Relaxed surfaces of Sr3Ru3O13 (P-1)

Miller indices refer to the conventional cell with roughly a = 5.3 Å, b = 5.4 Å, c = 19.1 Å, alpha = 94.4°, beta = 97.2°, gamma = 90.5°. A slab's termination, or an adsorbate's site, needn't be the most stable one. Unless it was free, the lattice is the bulk crystal's, which may come from another functional.

A (001) slab (26 O, 6 Ru and 6 Sr atoms, net moment 2 μB), relaxed in r2SCAN with the first 20 atoms held:
38
Lattice="5.3233 0 0 -0.0493 5.4111 0 0 0 33.9655" pbc="T T F"
O 2.224 1.103 12.598
O 3.536 3.938 12.56
O 4.864 1.143 13.694
O 0.897 3.944 13.708
Sr 2.895 2.559 14.652
Ru 0.208 5.261 14.669
O 1.546 0.588 15.636
O 4.234 4.536 15.636
O 4.265 1.83 16.716
O 1.528 3.294 16.716
Ru 0.23 2.569 17.683
Sr 2.867 5.27 17.7
O 4.865 3.886 18.644
O 0.948 1.276 18.658
O 3.588 1.316 19.754
O 2.226 3.892 19.792
Ru 2.867 2.562 20.774
Sr 0.203 5.268 20.752
O 1.468 1.957 21.641
O 4.162 3.289 21.718
O 1.967 3.401 7.738
O 3.628 1.045 7.771
Ru 2.954 2.358 8.736
Sr 0.328 5.166 8.69
O 4.36 3.182 9.46
O 1.836 1.487 9.856
O 1.713 4.301 10.599
O 4.376 0.437 10.718
Ru 2.868 5.267 11.558
Sr 0.242 2.535 11.664
O 4.104 0.709 22.712
O 1.497 4.528 22.86
Sr 0.174 2.574 23.726
Ru 2.839 5.311 23.745
O 2.132 1.168 24.699
O 3.695 4.14 24.727
O 4.834 1.601 26.358
O 5.06 0.578 26.958

A (112) slab (104 O, 24 Ru and 24 Sr atoms, net moment 11.1 μB), relaxed in r2SCAN with the first 70 atoms held:
152
Lattice="7.6253 0 0 0.5004 21.4888 0 0 0 29.7335" pbc="T T F"
O 3.605 0.502 12.083
O 6.878 8.208 12.09
O 2.157 19.83 12.102
O 7.464 3.754 12.413
O 2.167 12.741 12.465
O 3.986 14.909 12.52
Ru 1.16 2.608 12.768
Sr 5.07 2.647 12.83
O 4.944 19.457 12.865
Sr 7.346 20.522 12.916
Ru 3.549 20.55 12.912
O 2.046 5.691 13.071
Ru 1.66 16.921 13.107
Sr 5.471 16.937 13.112
O 0.881 0.915 13.233
O 3.866 7.89 13.185
O 5.009 12.325 13.197
O 7.863 17.969 13.221
O 2.7 3.114 13.348
Ru 3.587 13.373 13.312
Sr 7.402 13.357 13.306
Ru 1.698 9.744 13.506
Sr 5.527 9.772 13.502
Sr 7.302 6.159 13.589
O 0.303 10.837 13.554
Ru 3.586 6.198 13.651
O 1.261 15.385 13.899
O 4.908 5.052 14.006
O 3.08 17.553 13.954
O 5.494 0.597 14.329
O 1.142 8.303 14.336
O 3.09 10.464 14.317
O 3.153 20.691 14.621
O 0.482 2.836 14.697
O 5.919 14.948 14.699
O 0.514 4.158 15.037
O 3.203 13.534 15.034
O 5.969 7.791 15.113
O 3.127 6.396 15.404
O 6.032 18.018 15.416
O 7.98 20.179 15.397
O 3.714 1.942 15.727
O 6.041 10.929 15.78
O 7.861 13.097 15.834
Sr 1.319 0.835 16.144
Ru 5.035 0.796 16.083
O 1.194 17.645 16.179
Sr 3.595 18.71 16.231
Ru 7.423 18.738 16.227
O 5.921 3.879 16.385
Sr 1.72 15.126 16.427
Ru 5.535 15.109 16.421
O 7.74 6.078 16.5
O 1.259 10.514 16.512
O 4.112 16.157 16.536
O 5.256 20.592 16.548
Sr 3.651 11.545 16.621
Ru 7.461 11.561 16.627
O 6.575 1.302 16.663
Ru 5.573 7.932 16.821
Sr 1.776 7.96 16.817
Sr 3.552 4.347 16.904
O 4.177 9.025 16.869
Ru 7.461 4.386 16.965
O 5.136 13.573 17.214
O 1.157 3.24 17.321
O 6.955 15.741 17.268
O 6.965 8.652 17.632
O 2.244 20.274 17.644
O 5.016 6.491 17.651
O 7.336 6.677 6.922
O 0.404 5.744 7.24
O 5.764 18.437 8.076
O 5.362 4.638 8.431
O 5.792 11.334 8.438
O 2.881 3.232 8.584
O 5.405 0.088 8.824
O 7.218 2.296 8.756
O 6.009 14.607 9.146
O 7.985 16.701 9.193
O 1.12 21.26 9.351
Ru 4.141 4.151 9.493
O 5.634 7.657 9.46
Ru 6.809 0.815 9.556
Sr 3.003 0.894 9.628
O 0.291 9.543 9.615
Ru 5.343 18.804 9.682
O 3.823 19.754 9.711
Sr 0.676 4.337 9.758
O 2.912 5.432 9.801
O 1.253 14.119 9.775
Ru 7.448 15.206 9.935
Sr 1.479 18.807 9.945
Ru 5.412 11.612 10.07
Sr 3.645 15.087 10.086
O 0.641 6.85 10.237
O 3.893 12.585 10.152
O 4.63 2.628 10.337
Ru 7.054 8.175 10.312
Sr 1.506 11.635 10.324
O 4.852 17.271 10.497
Sr 3.281 7.763 10.56
O 6.764 19.334 10.637
O 4.973 10.072 10.878
O 1.571 2.391 10.999
O 6.814 12.26 10.984
O 6.507 0.918 11.282
O 4.869 4.8 11.269
O 2.096 16.762 11.393
O 4.543 6.06 11.716
O 7.054 15.368 11.669
O 2.071 9.614 11.771
O 4.081 0.934 18.018
O 7.05 18.867 17.962
O 2.067 13.114 18.064
O 7.025 11.72 18.34
O 3.756 2.194 18.464
O 2.114 6.075 18.452
O 7.049 4.601 18.735
O 2.305 16.216 18.749
O 4.14 18.407 18.854
O 2.358 9.147 19.097
O 4.27 11.211 19.235
Sr 5.851 20.723 19.175
O 3.993 4.366 19.397
Sr 7.615 16.846 19.41
Ru 2.078 20.303 19.423
O 0.37 0.145 19.514
Sr 5.476 13.394 19.648
O 5.227 15.898 19.579
Ru 3.706 16.867 19.662
Sr 7.643 9.674 19.789
Ru 1.673 13.277 19.798
O 5.717 1.565 19.933
Sr 0.326 2.662 19.96
O 5.298 8.728 20.023
O 7.867 14.362 19.959
Sr 5.619 6.1 20.107
Ru 3.778 9.678 20.052
O 1.211 18.936 20.112
Ru 4.483 2.843 20.241
Ru 1.813 6.178 20.179
O 3.502 20.816 20.27
O 0.376 7.221 20.383
O 1.138 11.78 20.539
O 3.112 13.875 20.587
O 3.217 6.903 20.911
O 1.403 4.694 20.975
O 5.742 3.761 21.152
O 3.26 2.353 21.299
O 3.326 17.144 21.294
O 3.358 10.045 21.657

A (-112) slab (78 O, 18 Ru and 18 Sr atoms, net moment 8.7 μB), relaxed in r2SCAN with the first 47 atoms held:
114
Lattice="7.5561 0 0 -2.8667 20.0973 0 0 0 27.4157" pbc="T T F"
O 2.219 5.736 11.54
Sr -1.842 14.156 11.539
O 2.363 18.457 11.536
Ru 1.953 14.14 11.562
O 2.473 2.84 11.785
O 0.12 8.052 11.76
Sr 0.013 17.679 12.272
Ru 3.788 17.696 12.268
O -2.34 18.744 12.315
O 3.363 13.528 12.406
O 1.447 15.542 12.524
O 3.52 10.496 12.563
O 7.083 3.236 12.747
O 5.01 8.282 12.708
O 5.167 5.25 12.865
O 3.314 0.034 12.955
Sr 0.961 1.099 12.999
Ru 4.742 1.082 13.003
O 0.854 10.726 13.511
O -1.499 15.938 13.485
O 6.167 0.321 13.734
Sr 2.816 4.622 13.731
Ru 6.577 4.638 13.709
O -1.245 13.042 13.731
O 0.446 5.668 13.776
O 3.325 17.283 13.926
O 4.317 2.487 13.994
O 5.955 10.663 14.177
O 3.283 7.015 14.297
Sr 0.978 8.162 14.286
Ru 4.719 8.135 14.399
Ru -0.03 11.962 14.449
O 1.406 13.082 14.55
Sr 3.712 11.936 14.561
O -1.266 9.434 14.67
O 1.364 2.815 14.922
O 0.373 17.611 14.853
O 5.934 7.055 15.116
O 4.244 14.429 15.071
Ru -1.888 15.46 15.139
Sr 1.874 15.475 15.116
O -1.478 19.776 15.113
O 3.836 9.371 15.336
O 6.188 4.16 15.362
Ru -0.052 19.015 15.844
Sr 3.729 18.998 15.848
O -0.478 14.847 15.982
O 1.302 0.392 7.786
O 0.363 14.941 7.807
O -1.639 16.939 8.029
Ru -0.095 16.354 8.649
O 1.308 17.497 8.608
Sr 3.599 16.581 8.835
O 1.084 7.118 9.11
O 3.449 1.91 9.245
O 3.991 18.975 9.177
O 1.485 3.877 9.285
Ru -2.011 19.896 9.315
Sr 1.67 19.847 9.563
O 3.001 11.605 9.87
O 4.352 4.365 10.043
O 2.521 14.672 9.99
Ru 2.895 3.331 10.126
O -0.629 19.09 10.123
O 5.034 9.351 10.228
Sr 6.73 3.381 10.303
O 0.362 1.15 10.391
O -0.439 15.93 10.358
O 2.341 9.335 10.523
O -0.451 5.698 10.74
Ru 1.009 6.832 10.784
Sr 4.827 6.783 10.849
Ru 3.985 10.635 10.888
O 2.597 8.094 11.008
Sr -0.047 10.472 11.14
O 5.417 11.773 11.059
O 4.273 16.347 11.225
O 5.193 1.507 11.35
O 0.588 13.033 11.364
O 1.397 20.054 15.964
O -0.24 11.726 16.143
O 5.113 16.853 16.115
Sr 4.584 2.35 16.445
O 3.557 4.619 16.444
O 1.401 6.519 16.54
O 1.145 9.36 16.529
O 6.95 1.342 16.62
Ru 0.828 2.431 16.587
O 4.55 11.978 17.014
O 2.287 17.234 17.05
Sr 6.55 5.977 17.17
O 2.246 1.743 17.344
Ru 2.812 5.932 17.418
O -0.606 18.492 17.419
O 0.34 3.843 17.502
O 4.168 7.083 17.563
O 2.536 14.306 17.57
Sr 4.761 9.6 17.72
O -0.764 8.239 18.039
O 2.154 11.92 18.027
Sr -0.01 13.253 17.991
Ru 3.787 13.152 18.14
O 5.261 14.282 18.142
Ru 0.679 9.351 18.199
O 2.399 10.664 18.455
Sr -1.79 16.561 18.503
O -0.333 10.727 18.698
Ru 1.944 16.794 18.746
O 0.528 15.708 18.886
O 2.467 5.352 18.974
O 1.649 8.445 19.271
O 3.48 16.415 19.481
O 1.437 18.241 19.508
O 3.881 12.757 19.795

A (101) slab (78 O, 18 Ru and 18 Sr atoms, net moment 7.9 μB), relaxed in r2SCAN with the first 70 atoms held:
114
Lattice="5.4113 0 0 -1.4258 20.3783 0 0 0 32.6123" pbc="T T F"
O 3.369 1.561 12.129
Sr 2.511 11.095 12.111
O 3.872 19.935 12.146
O 1.099 13.302 12.251
O -0.914 15.326 12.433
O 0.655 2.612 12.625
O 3.957 6.588 12.824
O 1.791 16.322 12.849
O 1.758 8.817 12.914
O 4.477 9.677 13.025
Ru 3.961 0.227 13.1
Ru -0.201 13.936 13.273
Ru 2.409 7.244 13.424
O 1.283 19.392 13.37
O 3.887 12.79 13.534
O 2.622 4.043 13.719
O 1.121 6.24 13.968
O 3.841 17.872 14.153
Ru 1.334 3.039 14.263
O 1.034 11.27 14.317
Ru 2.518 16.726 14.414
Ru -0.219 10.056 14.587
O 4.677 0.606 14.662
O 1.985 1.466 14.773
O 0.526 14.339 14.838
O -0.214 3.695 14.863
O 3.088 7.671 15.062
O 3.232 15.336 15.254
O 1.218 17.36 15.436
O 3.857 10.726 15.541
O 0.374 8.722 15.558
Sr -0.194 19.566 15.576
Sr 2.484 12.91 15.73
Sr -0.415 6.16 15.901
O 1.953 3.47 16.176
O 1.741 4.794 16.436
Sr 4.109 2.104 16.711
Sr -0.216 15.732 16.883
Sr 2.462 9.076 17.037
O 3.823 17.916 17.072
O 1.895 19.92 17.055
O 1.05 11.282 17.176
O 4.448 13.307 17.359
O 0.606 0.593 17.551
O 3.908 4.569 17.75
O 1.709 6.798 17.839
O 1.743 14.303 17.774
O 4.429 7.658 17.95
Ru 2.487 18.586 18.026
Ru -0.249 11.917 18.198
Ru 2.361 5.225 18.349
O 1.235 17.373 18.295
O 3.838 10.771 18.459
O 2.573 2.024 18.644
O 1.072 4.221 18.894
O 3.793 15.853 19.078
Ru 1.285 1.02 19.189
O 0.985 9.251 19.243
Ru 2.469 14.707 19.339
Ru -0.267 8.037 19.512
O 3.202 18.965 19.588
O 0.511 19.825 19.699
O 5.149 1.676 19.788
O 0.477 12.32 19.763
O 3.04 5.652 19.987
O 3.183 13.317 20.179
O 1.17 15.341 20.362
O 0.325 6.703 20.483
O 3.808 8.707 20.466
Sr -0.242 17.547 20.501
O 1.374 5.073 8.034
O 1.959 18.029 8.001
O -0.745 11.526 8.135
O 3.745 19.908 9.284
O 0.95 13.435 9.475
Ru 2.565 18.655 9.456
Ru 1.211 4.645 9.643
Ru -0.153 12.078 9.624
O 0.03 3.28 9.766
O 2.481 3.463 10.141
O 3.269 17.27 10.38
O 1.168 19.241 10.402
O 0.021 5.716 10.473
Sr 1.257 1.292 10.627
O 0.521 10.686 10.554
O 3.84 12.653 10.6
O 2.495 5.84 10.659
Sr 2.581 14.809 10.855
O 2.062 7.034 11.223
Sr -0.154 8.012 11.258
Sr 4.142 4.106 11.825
Sr -0.217 17.824 12.038
Sr 2.485 10.818 20.575
Sr 4.964 4.158 20.787
Sr 3.848 0.252 21.354
O 1.633 1.23 21.389
Sr -0.313 13.833 21.757
O 1.199 2.424 21.953
Sr 2.437 6.972 21.985
O 3.84 15.989 22.013
O 3.673 2.548 22.139
O 1.748 17.956 22.058
O 1.1 9.401 22.21
O 4.411 11.372 22.232
O 1.213 4.801 22.472
O 3.664 4.984 22.847
Ru 2.483 3.619 22.97
Ru 2.421 16.565 22.988
O 1.318 15.207 23.138
Ru -0.296 9.988 23.156
O 3.935 8.734 23.328
O 3.014 17.116 24.477
O 2.321 3.191 24.578
O 0.31 10.613 24.612

A (101) slab (130 O, 30 Ru and 30 Sr atoms, net moment 14.9 μB), relaxed in r2SCAN with the first 70 atoms held:
190
Lattice="5.4113 0 0 -1.4258 20.3783 0 0 0 42.4629" pbc="T T F"
Sr 2.462 9.076 17.037
O 3.823 17.916 17.072
O 1.895 19.92 17.055
O 1.05 11.282 17.176
O 4.448 13.307 17.359
O 0.606 0.593 17.551
O 3.908 4.569 17.75
O 1.709 6.798 17.839
O 1.743 14.303 17.774
O 4.429 7.658 17.95
Ru 2.487 18.586 18.026
Ru -0.249 11.917 18.198
Ru 2.361 5.225 18.349
O 1.235 17.373 18.295
O 3.838 10.771 18.459
O 2.573 2.024 18.644
O 1.072 4.221 18.894
O 3.793 15.853 19.078
Ru 1.285 1.02 19.189
O 0.985 9.251 19.243
Ru 2.469 14.707 19.339
Ru -0.267 8.037 19.512
O 3.202 18.965 19.588
O 0.511 19.825 19.699
O 5.149 1.676 19.788
O 0.477 12.32 19.763
O 3.04 5.652 19.987
O 3.183 13.317 20.179
O 1.17 15.341 20.362
O 0.325 6.703 20.483
O 3.808 8.707 20.466
Sr -0.242 17.547 20.501
Sr 2.436 10.891 20.655
Sr 4.948 4.141 20.827
O 1.904 1.451 21.102
O 1.693 2.775 21.361
Sr 4.061 0.085 21.636
Sr -0.264 13.713 21.808
Sr 2.414 7.057 21.962
O 3.775 15.897 21.997
O 1.846 17.901 21.98
O 1.002 9.263 22.101
O 4.4 11.288 22.284
O -0.868 18.953 22.476
O 3.86 2.55 22.675
O 1.694 12.284 22.7
O 1.661 4.779 22.764
O 4.38 5.639 22.875
Ru 2.439 16.567 22.951
Ru -0.298 9.898 23.124
O 1.186 15.354 23.22
Ru 2.312 3.206 23.274
O 3.79 8.752 23.385
O 2.525 0.005 23.569
O 1.024 2.202 23.819
O 3.744 13.833 24.004
Ru -0.189 19.379 24.114
O 0.937 7.231 24.168
Ru 2.421 12.688 24.265
Ru -0.316 6.018 24.437
O 3.154 16.946 24.513
O 0.462 17.806 24.624
O 0.429 10.301 24.689
O 3.674 20.035 24.713
O 2.991 3.633 24.912
O 3.135 11.298 25.104
O 1.121 13.322 25.287
O 0.277 4.684 25.408
O 3.76 6.688 25.391
Sr -0.291 15.528 25.426
O 2.147 17.856 7.887
O -0.594 11.493 8.119
O 1.411 4.884 8.258
O 3.86 19.773 9.203
Ru 2.71 18.494 9.35
O 0.984 13.445 9.499
Ru -0.055 12.049 9.622
Ru 1.362 4.405 9.86
O 0.153 3.058 10.002
O 2.638 3.192 10.24
O 1.286 19.068 10.242
O 3.413 17.15 10.292
O 0.75 10.755 10.513
O 3.89 12.504 10.545
Sr 1.354 1.037 10.643
O 0.237 5.42 10.827
O 2.742 5.574 10.768
Sr 2.685 14.715 10.944
O 2.395 6.832 11.267
Sr 0.006 7.643 11.573
Sr 4.209 3.798 12.038
Sr 0.069 17.709 12.036
O -0.593 15.256 12.13
O -1.315 19.686 12.077
O 3.195 1.088 12.284
Sr 2.566 11.04 12.29
O 1.194 13.196 12.323
O 2.018 8.72 12.782
O 1.973 16.23 12.815
O 0.246 1.808 12.868
O 4.641 9.624 13.012
Ru 4.355 0.105 13.144
O 1.979 3.756 13.151
O 4.064 6.224 13.219
Ru -0.108 13.957 13.263
O 3.901 12.889 13.41
O 1.823 18.958 13.447
Ru 2.553 7.143 13.459
O 1.095 6.249 13.742
O -1.213 17.741 14.202
Ru 1.146 2.75 14.278
Ru 2.604 16.96 14.313
O 1.079 11.293 14.356
Ru -0.194 10.096 14.635
O 0.539 14.352 14.844
O 4.73 0.34 14.854
O 5.039 3.49 14.878
O 2.044 1.388 14.951
O 3.263 15.43 15.078
O 3.01 7.598 15.161
O 3.787 10.769 15.445
O 0.369 8.709 15.549
O 1.361 17.307 15.52
Sr -0.043 19.478 15.594
Sr 2.526 13.017 15.701
Sr -0.404 6.15 15.813
O 2.037 3.566 15.961
O 1.715 4.814 16.357
Sr 4.053 2.013 16.725
Sr -0.247 15.764 16.811
Sr 4.955 2.213 25.738
Sr 2.419 8.84 25.652
O 0.457 19.791 26.106
O 1.56 0.66 26.502
Sr 2.575 18.455 26.65
Sr -0.355 11.587 26.762
Sr 2.214 5.126 26.868
O 0.81 7.297 26.943
O 1.803 15.895 26.914
O 3.795 13.836 27.018
O -0.839 17.006 27.302
O 4.32 9.174 27.385
O 1.553 2.838 27.512
O 3.969 0.735 27.585
O 4.279 3.886 27.609
O 1.632 10.252 27.619
Ru 2.365 14.508 27.828
Ru -0.433 7.644 28.15
O 1.092 13.311 28.107
Ru 2.451 1.476 28.185
O 3.385 6.864 28.261
O 1.076 18.355 28.721
O 0.348 5.646 29.016
Ru -0.382 17.461 29.004
O 3.682 11.715 29.052
Ru 2.28 10.647 29.2
O 3.518 18.38 29.244
O 1.619 0.47 29.312
Ru 4.654 4.12 29.319
O 2.942 14.98 29.451
O 3.351 2.418 29.595
O 0.199 8.374 29.647
O 0.153 15.884 29.681
O 0.978 11.408 30.14
O 0.402 3.137 30.179
Sr -0.394 13.564 30.173
O 2.765 9.348 30.333
Sr 4.799 0.428 30.425
O 3.487 4.918 30.386
Sr 2.103 6.895 30.427
Sr 2.165 16.961 30.89
O -0.223 17.773 31.196
Sr -0.513 9.889 31.519
O 1.935 19.184 31.636
O -0.571 19.03 31.695
Sr 2.243 3.189 31.82
O 3.692 12.1 31.918
O 1.421 13.849 31.95
O 0.959 1.034 32.223
O 0.886 5.536 32.221
O 4.17 7.454 32.171
O 3.444 1.168 32.461
Ru 0.809 20.199 32.603
Ru 2.226 12.555 32.84
O 1.187 11.16 32.964
Ru 4.872 6.11 33.113
O 3.723 4.831 33.26
O 0.76 19.72 34.205
O 2.766 13.112 34.344
O 0.024 6.748 34.576

A (-111) slab (78 O, 18 Ru and 18 Sr atoms, net moment 8.7 μB), relaxed in r2SCAN with the first 50 atoms held:
114
Lattice="7.5561 0 0 0.9739 19.1156 0 0 0 28.7642" pbc="T T F"
O 5.042 6.702 11.953
O 7.959 14.68 12.078
Ru 1.828 15.68 12.337
Sr 5.589 15.699 12.317
O 4.885 9.71 12.366
O 4.191 3.777 12.545
O 4.088 17.846 12.459
O 3.395 11.913 12.638
Sr 2.691 5.923 12.687
Ru 6.452 5.943 12.667
O 7.877 6.942 12.926
O 1.264 0.809 13.119
O 3.237 14.92 13.051
O 1.239 3.925 13.518
O 1.322 16.877 13.544
O 0.729 11.961 13.612
O 3.158 8.169 13.691
Ru 3.663 19.04 13.695
Sr 7.444 19.023 13.696
O 4.117 0.945 13.938
Sr 0.853 9.297 13.894
Ru 4.594 9.25 14
O 6.063 5.164 14.202
O 5.83 11.774 14.255
O 6.186 14.195 14.262
O 5.809 8.054 14.502
O 6.165 10.475 14.509
O 5.932 17.085 14.562
O 6.904 2.189 14.826
Ru 7.402 13 14.765
Sr 3.587 12.953 14.87
Ru 0.776 3.209 15.069
Sr 4.551 3.227 15.068
O 1.281 14.081 15.074
O 3.117 5.373 15.221
O 3.71 10.288 15.152
O 3.2 18.324 15.246
O 2.202 2.324 15.645
O 1.202 7.329 15.713
O 4.119 15.307 15.838
O 1.044 10.337 16.127
Sr 1.749 16.326 16.077
Ru 5.543 16.306 16.097
O 7.804 18.473 16.219
O 0.351 4.403 16.306
Ru 2.612 6.57 16.428
Sr 6.406 6.55 16.447
O 7.11 12.539 16.398
O 4.036 7.569 16.687
O 6.953 15.547 16.811
O 3.117 4.001 7.834
O 1.078 5.789 8.221
O 0.732 9.451 8.607
O 7.858 17.155 8.806
Ru 2.613 5.268 8.869
O 4.018 6.376 8.939
Sr 6.354 5.491 9.14
O 5.875 19.074 9.344
O 5.163 3.394 9.807
O 6.829 7.666 9.905
Ru 7.409 18.398 9.888
O 0.293 0.401 10.055
O 4.802 11.249 10.102
Sr 3.551 18.534 10.101
Ru 0.76 8.75 10.158
Sr 4.543 8.628 10.255
O 2.774 13.581 10.288
O 2.131 11.23 10.427
O 2.284 4.52 10.457
O 1.989 7.491 10.515
O 2.384 9.907 10.59
O 2.34 16.5 10.875
O 3.095 1.631 10.989
Ru 3.797 12.401 11.013
Ru 4.566 2.619 11.251
Sr 7.332 12.182 11.273
Sr 0.763 2.605 11.395
O 6.995 4.758 11.439
O 5.25 13.477 11.366
O 7.529 9.7 11.463
O 6.977 17.68 11.475
O 5.955 1.679 11.859
O 5.067 1.455 16.905
O 5.018 4.569 17.289
O 4.466 12.549 17.301
O 5 17.491 17.325
Sr 2.703 0.529 17.369
O 6.745 8.773 17.398
Ru 6.455 0.515 17.513
Sr 4.663 10.067 17.491
O 0.37 1.503 17.775
Ru 0.642 9.848 17.751
O 2.099 5.749 17.889
O 2.056 12.342 18.174
O 2.45 14.758 18.249
O 2.308 11.02 18.337
O 2.156 17.729 18.307
O 1.665 8.668 18.476
Sr 7.453 13.622 18.509
Ru 3.679 13.499 18.606
O 3.172 2.733 18.709
Sr 0.888 3.715 18.663
O 7.193 11 18.662
Ru 4.586 3.851 18.877
O 5.166 14.583 18.86
O 6.832 18.856 18.957
O 6.12 3.175 19.42
Sr 5.642 16.758 19.624
O 7.977 15.874 19.825
Ru 1.826 16.981 19.895
O 4.138 5.095 19.958
O 3.707 12.799 20.157
O 3.361 16.461 20.543
O 1.323 18.248 20.931

A (10-2) slab (78 O, 18 Ru and 18 Sr atoms, net moment 7.7 μB), relaxed in r2SCAN with the first 66 atoms held:
114
Lattice="5.4113 0 0 -1.5714 20.5772 0 0 0 32.1548" pbc="T T F"
O -0.096 5.188 12.029
O 3.266 3.173 12.234
O 0.655 9.785 12.168
O -0.982 17.12 12.251
O 3.369 8.697 12.578
O 0.56 2.181 12.661
O 1.709 16.442 12.791
O -0.214 12.145 12.947
Ru 3.992 4.578 13.034
Ru 1.334 11.258 13.002
Ru -0.267 18.506 13.065
O 3.808 19.657 13.248
O 2.693 5.753 13.29
O 1.741 14.04 13.253
O 2.573 0.641 13.987
O -0.114 7.314 14.029
O 1.953 12.932 14.024
Ru 1.274 1.817 14.243
Ru 3.961 8.466 14.212
O 3.908 14.826 14.33
Ru 2.361 15.714 14.275
O 1.985 10.53 14.486
O 4.706 4.213 14.616
O 0.325 18.274 14.699
O 2 3.221 15.043
O -0.735 9.851 15.026
O 3.04 17.187 15.109
O -0.05 1.207 15.248
O 2.709 7.815 15.27
Sr 4.109 12.365 15.377
O 1.072 15.406 15.375
Sr 1.258 5.659 15.465
Sr 2.414 19.583 15.474
Sr 3.959 2.867 16.69
Sr 1.232 9.52 16.681
O 2.573 13.697 16.78
Sr -0.463 16.738 16.778
O 2.508 0.711 16.884
O -0.144 7.319 16.907
O 0.606 11.917 17.046
O 3.217 5.305 17.112
O -1.031 19.252 17.128
O 0.511 4.313 17.538
O 3.321 10.829 17.455
O 1.661 18.574 17.669
O -0.263 14.277 17.825
Ru 1.256 0.06 17.943
Ru 3.944 6.709 17.912
Ru 1.285 13.39 17.88
O -0.08 1.212 18.126
O 1.693 16.171 18.131
O 2.644 7.885 18.168
O 2.524 2.773 18.865
O -0.162 9.446 18.907
O 1.904 15.064 18.901
Ru 1.225 3.948 19.121
Ru 3.913 10.598 19.089
O 3.86 16.958 19.207
Ru 2.312 17.845 19.153
O 1.937 12.661 19.364
O 4.657 6.345 19.494
O 0.277 20.406 19.577
O 1.951 5.353 19.92
O -0.783 11.983 19.904
O 2.991 19.318 19.987
O -0.099 3.338 20.125
O 2.975 14.092 7.658
O 0.78 0.351 7.826
O 3.398 6.821 7.838
O -0.293 4.979 9.236
O 0.907 19.049 9.205
Ru 4.029 6.353 9.343
Ru 2.936 14.115 9.347
Ru -0.22 20.375 9.325
O 3.681 15.605 10.016
O 4.024 12.912 10.079
O 1.349 14.111 10.062
O 2.071 1.211 10.2
O 4.771 7.776 10.154
O 3.76 19.869 10.301
O 2.636 5.823 10.374
Sr 1.365 3.663 10.624
Sr 2.511 17.703 10.706
Sr 4.246 10.427 10.868
O 2.409 11.658 11.697
Sr 3.96 0.724 11.906
Sr 1.231 7.398 11.9
Sr -0.33 14.575 11.97
O 0.983 19.209 12.016
O 2.659 9.932 20.155
Sr 3.983 1.116 20.262
Sr 1.262 7.852 20.261
Sr 3.906 14.474 20.251
O 1.205 17.406 20.405
Sr -0.639 18.519 21.384
Sr 3.868 4.898 21.515
Sr 1.229 11.626 21.526
O 2.603 2.741 21.789
O 3.199 7.377 21.937
O -0.085 9.336 21.865
O 0.427 0.856 22.027
O -0.419 16.021 22.029
O 2.124 14.24 22.075
O -0.305 13.442 22.241
Ru 1.202 2.25 22.82
Ru 3.91 8.787 22.818
O 0.144 3.65 22.912
Ru 0.646 14.853 22.858
O 2.747 10.066 22.975
O 1.974 16.712 23.05
O 1.414 17.845 23.049
O 1.83 1.818 24.332
O 4.506 8.203 24.295
O 0.626 14.797 24.533

A (111) slab (78 O, 18 Ru and 18 Sr atoms, net moment 8.2 μB), relaxed in r2SCAN with the first 51 atoms held:
114
Lattice="7.6253 0 0 -3.2503 19.9541 0 0 0 28.4145" pbc="T T F"
Sr -0.323 8.063 11.815
O 3.09 12.43 11.818
Ru 3.586 8.112 11.869
O 3.203 15.576 12.015
O 2.7 5.021 12.083
O 1.142 10.302 12.196
Sr 6.845 0.925 12.336
Ru 3.048 0.952 12.327
O 0.881 2.834 12.336
O 4.908 7.041 12.411
O 1.194 19.82 12.462
O 0.235 15.278 12.877
O 5.969 9.926 13.047
Ru -2.09 17.36 13.122
Sr 1.72 17.377 13.124
O 4.112 18.412 13.061
O -1.584 13.131 13.183
O 5.494 2.702 13.469
O 0.482 4.97 13.459
O 0.514 6.331 13.575
O 3.127 8.599 13.566
Ru -0.164 13.896 13.913
Sr 3.651 13.878 13.91
O -0.67 18.124 13.852
O 2.652 1.375 13.988
O 1.259 12.843 13.974
O -2.49 15.977 14.158
O 3.714 4.26 14.624
O 4.177 11.435 14.573
O 0.115 8.467 14.699
Ru 5.573 10.349 14.708
Sr 1.776 10.376 14.699
O -0.146 0.999 14.839
O 5.921 6.28 14.951
O 2.168 15.679 15.019
Sr 1.319 3.238 15.22
Ru 5.035 3.189 15.165
O 2.281 18.825 15.217
Sr 3.552 6.827 15.385
Ru -0.164 6.876 15.439
O -0.661 11.193 15.388
O -0.548 14.34 15.585
O 6.575 3.785 15.653
O 5.016 9.066 15.765
O 4.756 1.598 15.905
Sr -0.156 19.643 15.905
Ru 3.673 19.67 15.897
O 1.157 5.805 15.98
O -2.557 18.584 16.031
O 4.11 14.042 16.446
O 0.362 17.176 16.63
O -0.528 3.584 7.789
O 2.006 18.008 7.887
O 5.19 1.576 8.189
O 0.463 1.092 8.747
Ru 6.708 2.251 8.772
Sr 2.822 1.972 8.96
O -0.042 19.477 9.247
O 4.127 16.474 9.36
Ru 1.526 18.592 9.411
O 2.08 10.907 9.607
O 2.209 14.354 9.635
Sr -2.404 18.664 9.697
O 1.631 3.824 9.951
O 5.084 14.048 10.345
Ru 3.621 15.105 10.339
O 2.901 19.375 10.258
O 6.332 2.705 10.442
Sr -0.151 15.025 10.459
O 1.078 17.219 10.488
O 4.536 9.278 10.92
O 0.118 12.572 10.896
O 2.202 7.552 11.006
O -0.179 5.507 11.07
Ru 1.648 11.63 11.089
O 3.646 2.227 11.257
Sr 5.374 11.668 11.269
O -1.691 16.911 11.456
O 1.65 0.141 11.578
Ru 1.15 4.421 11.572
Sr 5.116 4.509 11.983
Sr -2.137 16.173 16.567
O 2.151 8.817 16.656
O 2.342 11.914 16.715
Ru 1.764 16.068 16.714
O 1.706 1.308 17.039
O 4.243 3.681 17.086
O -0.551 7.445 17.128
O 4 5.018 17.272
Sr 0.05 12.589 17.343
O 6.507 0.182 17.523
O 3.156 16.8 17.457
O 5.336 11.787 17.647
Ru 3.762 12.634 17.553
O 1.153 14.767 17.716
O 4.13 7.285 17.848
O 1.434 3.775 17.949
Sr 5.676 9.179 18.236
Ru 1.907 9.376 18.309
O 0.399 10.338 18.37
Sr 5.664 2.275 18.512
Ru 1.774 2.165 18.61
Sr 0.559 5.938 18.683
O 6.03 4.68 18.795
O 3.333 10.242 18.837
Ru 4.723 5.943 18.9
O 3.362 13.321 19.057
O 3.321 1.894 19.38
O 1.603 8.06 19.405
O 0.367 1.782 19.568
O 5.917 7.059 19.665
O 3.54 5.547 20.045
O 0.777 4.68 21.312
O 1.58 3.917 21.788
